Relaxed structures from a DFT study of interstitial Rh in RhAl (Pm-3m)

They can include metastable forms and reference structures, such as a clean host or a free molecule. Learned potentials proposed many of the starting structures, and made any amorphous part.

A periodic cell (Al54Rh55), relaxed in r2SCAN:
109
Lattice="8.9356 8.9356 0 8.9356 0 8.9356 8.9356 -8.9356 0" pbc="T T T"
Rh 8.936 -5.942 0
Rh 5.967 -2.978 0.001
Rh 8.936 -2.97 0
Rh 14.86 -3.002 0.013
Rh 6.021 0 0.001
Rh 8.936 0 0
Rh 14.687 0 0.028
Rh 5.967 2.978 0.001
Rh 8.936 2.97 0
Rh 14.86 3.002 0.013
Rh 8.936 5.942 0
Rh 0.789 0 0.789
Al 7.452 -4.476 1.484
Al 13.41 -4.456 1.491
Al 10.421 -4.422 1.485
Al 4.506 -1.496 1.495
Al 7.455 -1.49 1.481
Al 10.416 -1.48 1.48
Al 13.378 -1.486 1.496
Al 16.414 -1.439 1.457
Al 16.414 1.439 1.457
Al 4.507 1.497 1.495
Al 7.455 1.49 1.481
Al 10.415 1.48 1.479
Al 13.378 1.486 1.496
Al 10.421 4.422 1.485
Al 7.452 4.476 1.484
Al 13.41 4.456 1.491
Al 10.595 -7.104 1.659
Al 10.595 7.104 1.658
Rh 8.935 0 2.914
Rh 5.968 -2.993 2.967
Rh 8.935 -2.978 2.969
Rh 11.909 -2.954 2.973
Rh 14.901 -2.956 2.97
Rh 17.859 -3.002 3.011
Rh 2.956 0 2.955
Rh 5.962 0 2.974
Rh 11.913 0 2.977
Rh 14.895 0 2.977
Rh 5.968 2.993 2.967
Rh 8.935 2.978 2.969
Rh 11.909 2.954 2.973
Rh 14.901 2.956 2.97
Rh 17.859 3.002 3.012
Rh 11.994 -5.877 3.058
Rh 11.994 5.877 3.058
Rh 17.843 0 3.184
Al 7.441 -1.496 4.429
Al 10.432 -1.486 4.442
Al 7.44 1.496 4.429
Al 10.432 1.486 4.442
Al 13.404 -7.477 4.468
Al 10.427 -4.456 4.474
Al 16.381 -4.456 4.461
Al 13.404 -4.376 4.468
Al 13.404 -1.47 4.468
Al 16.376 -1.486 4.493
Al 19.367 -1.496 4.506
Al 13.404 1.47 4.468
Al 16.376 1.486 4.493
Al 19.367 1.496 4.506
Al 13.404 4.376 4.468
Al 10.427 4.456 4.474
Al 16.381 4.456 4.461
Al 13.404 7.477 4.468
Rh 8.964 0 5.751
Rh 14.813 -5.877 5.877
Rh 8.949 -3.002 5.924
Rh 8.949 3.002 5.924
Rh 14.813 5.877 5.877
Rh 11.906 -2.956 5.965
Rh 14.898 -2.954 5.962
Rh 17.872 -2.978 5.966
Rh 20.839 -2.993 5.968
Rh 5.98 0 5.98
Rh 11.913 0 5.959
Rh 14.895 0 5.959
Rh 17.872 0 6.021
Rh 20.846 0 5.961
Rh 11.906 2.956 5.965
Rh 14.898 2.954 5.962
Rh 17.873 2.978 5.966
Rh 20.839 2.993 5.968
Al 16.213 -7.104 7.277
Al 16.212 7.104 7.277
Al 13.397 -4.456 7.444
Al 13.429 -1.486 7.439
Al 22.301 -1.497 7.44
Al 13.429 1.486 7.439
Al 22.301 1.496 7.44
Al 13.397 4.456 7.444
Al 19.356 -4.476 7.451
Al 16.386 -4.422 7.45
Al 16.392 -1.48 7.456
Al 19.353 -1.49 7.454
Al 10.393 -1.439 7.478
Al 10.393 1.439 7.478
Al 16.392 1.48 7.456
Al 19.353 1.49 7.454
Al 16.386 4.422 7.45
Al 19.356 4.476 7.451
Rh 8.147 0 8.146
Rh 11.948 -3.002 8.923
Rh 20.841 -2.978 8.934
Rh 12.12 0 8.907
Rh 20.786 0 8.935
Rh 11.948 3.002 8.923
Rh 20.841 2.978 8.934
